Relaxed structures: In0.1875Ga0.8125As0.6875Sb0.3125/Al0.625Ga0.375As0.625Sb0.375 on InP(001)

Each layer is strained to the substrate's lattice, and an alloy is one quasirandom cell.

A superlattice of the two layers (Al13As34Ga31In4Sb14), relaxed in r2SCAN:
96
Lattice="8.3226 0 0 0 8.3226 0 0 0 34.9889" pbc="T T T"
In 0.087 0.013 0.689
Ga 4.064 0.103 0.77
Ga 0.037 4.149 0.818
Ga 4.132 4.086 0.854
As 6.234 4.132 2.211
As 2.15 0.029 2.298
Sb 6.17 0.034 2.3
As 2.094 4.142 2.264
Ga 2.119 6.238 3.633
Ga 2.103 2.095 3.694
Ga 6.212 6.126 3.673
Ga 6.225 2.204 3.77
As 0.007 6.161 4.972
As 0.027 2.174 5.062
As 4.161 6.232 5.08
As 4.137 2.092 5.17
Ga 0.071 4.199 6.453
Ga 4.078 4.208 6.485
In 8.297 8.298 6.524
Ga 4.173 8.271 6.56
As 2.069 4.282 7.878
Sb 6.236 4.178 7.99
As 2.155 8.198 7.994
As 6.161 8.291 8.087
In 2.117 2.124 9.352
Ga 6.185 2.003 9.483
Ga 2.035 6.189 9.454
Ga 6.295 6.298 9.57
As 0.035 6.156 10.944
Sb 8.264 2.159 11.026
Sb 4.13 6.231 11.079
Sb 4.194 2.09 11.172
Ga 8.306 4.265 12.588
In 0.109 8.209 12.563
Ga 4.19 4.195 12.727
Ga 4.049 8.294 12.683
As 2.061 4.192 14.023
As 6.272 4.215 14.109
As 2.141 8.303 14.2
Sb 6.183 8.289 14.175
Ga 2.082 2.146 15.465
Ga 2.09 6.182 15.522
Ga 6.247 2.195 15.565
Ga 6.238 6.142 15.657
As 0.042 2.122 16.892
As 4.125 2.142 16.917
As 0.047 6.203 16.958
As 4.118 6.186 16.976
Al 0.11 0.027 18.236
Al 4.048 0.011 18.254
Ga 0.045 4.135 18.35
Ga 4.122 4.153 18.394
As 2.066 0.026 19.745
Sb 6.251 0.016 19.71
As 6.263 4.138 19.704
As 2.064 4.141 19.801
Ga 6.327 6.13 21.137
Ga 2.008 6.246 21.133
Al 2.073 2.079 21.201
Ga 6.25 2.183 21.208
As 4.173 2.12 22.596
As 8.313 2.106 22.596
Sb 4.178 6.22 22.638
As 8.315 6.211 22.592
Al 8.229 0.001 23.927
Al 4.282 0.133 24.049
Al 8.319 4.152 24.018
Al 4.164 4.043 24.14
As 2.041 4.101 25.444
Sb 2.053 0.029 25.474
As 6.296 0.038 25.475
As 6.281 4.13 25.475
Ga 6.252 6.243 26.841
Al 6.363 2.087 26.926
Al 2.076 6.098 26.863
Al 1.961 2.195 26.999
Sb 4.172 2.099 28.447
Sb 4.165 6.218 28.448
As 8.312 2.121 28.462
Sb 8.321 6.219 28.459
Al 0.098 0.125 29.91
Al 4.042 0.003 30.032
Ga 8.289 4.071 29.997
Ga 4.196 4.155 30.062
As 2.068 4.13 31.366
As 2.028 0.037 31.461
Sb 6.274 0.029 31.458
As 6.254 4.12 31.461
Ga 1.99 6.187 32.756
Al 2.083 2.14 32.858
Ga 6.345 6.133 32.874
Ga 6.223 2.175 32.987
As 4.111 2.128 34.332
As 0.035 2.222 34.261
As 0.042 6.108 34.271
Sb 4.13 6.224 34.304
